Relaxed structures from a DFT study of NH3 adsorbed on bare monoclinic ZrO2(001)

They can include metastable forms and reference structures, such as a clean host or a free molecule. Learned potentials proposed many of the starting structures, and made any amorphous part.

A slab (H3NO64Zr32), relaxed in r2SCAN+rVV10 with the first 24 atoms held:
100
Lattice="10.2553 0 0 0 10.4642 0 0 0 27" pbc="T T F"
O 4.068 3.734 5
O 9.196 3.734 5
O 4.068 8.966 5
O 9.196 8.966 5
O 1.314 1.067 5.239
O 6.441 1.067 5.239
O 1.314 6.299 5.239
O 6.441 6.299 5.239
Zr 2.827 5.001 5.897
Zr 7.954 5.001 5.897
Zr 2.827 10.233 5.897
Zr 7.954 10.233 5.897
Zr 0.121 2.426 6.085
Zr 5.249 2.426 6.085
Zr 0.121 7.658 6.085
Zr 5.249 7.658 6.085
O 1.55 3.726 6.686
O 6.678 3.726 6.686
O 1.55 8.959 6.686
O 6.678 8.959 6.686
O 3.697 1.302 6.989
O 8.825 1.302 6.989
O 3.697 6.534 6.989
O 8.825 6.534 6.989
O 3.954 3.991 7.611
O 9.084 3.99 7.607
O 3.952 9.22 7.614
O 9.081 9.223 7.612
O 0.931 1.583 7.967
O 6.057 1.584 7.972
O 0.929 6.818 7.972
O 6.054 6.82 7.975
Zr 2.491 2.84 8.502
Zr 7.621 2.841 8.499
Zr 2.49 8.072 8.509
Zr 7.618 8.073 8.504
Zr 4.813 0.232 8.81
Zr 9.939 0.238 8.809
Zr 4.808 5.468 8.813
Zr 9.937 5.468 8.811
O 1.236 4.191 9.332
O 6.369 4.199 9.324
O 1.234 9.421 9.336
O 6.36 9.415 9.34
O 3.271 1.326 9.734
O 8.4 1.333 9.731
O 3.262 6.553 9.743
O 8.394 6.563 9.736
O 3.621 3.896 10.237
O 8.751 3.903 10.233
O 8.739 9.132 10.247
O 3.612 9.117 10.253
O 5.646 1.03 10.647
O 0.531 1.054 10.638
O 0.52 6.279 10.651
O 5.639 6.265 10.665
Zr 2.089 5.007 11.159
Zr 7.209 4.995 11.16
Zr 2.082 10.233 11.165
Zr 7.2 10.221 11.174
Zr 4.397 2.391 11.472
Zr 9.527 2.399 11.468
Zr 4.386 7.612 11.508
Zr 9.517 7.628 11.481
O 5.992 3.609 11.968
O 0.845 3.652 12
O 0.81 8.904 12.003
O 5.95 8.872 12.018
O 8.062 1.245 12.361
O 2.917 1.261 12.376
O 2.903 6.476 12.392
O 8.044 6.476 12.377
O 3.215 3.934 12.967
O 8.353 3.929 12.962
O 3.185 9.186 12.973
O 8.308 9.161 12.988
O 0.207 1.528 13.295
O 5.33 1.508 13.295
O 0.182 6.766 13.31
O 5.299 6.753 13.353
Zr 1.645 2.822 13.863
Zr 6.798 2.797 13.858
Zr 6.743 8.038 13.902
Zr 1.625 8.072 13.889
Zr 4.06 0.237 14.082
Zr 9.189 0.234 14.072
Zr 4.004 5.441 14.148
Zr 9.166 5.481 14.077
O 0.46 4.188 14.738
O 5.677 4.188 14.684
O 5.559 9.418 14.749
O 0.44 9.436 14.755
O 2.84 1.538 15.001
O 7.961 1.494 14.984
O 7.941 6.745 14.994
O 2.81 6.859 14.983
H 3.335 3.299 16.131
N 3.213 4.314 16.106
H 2.241 4.543 16.303
H 3.779 4.701 16.856
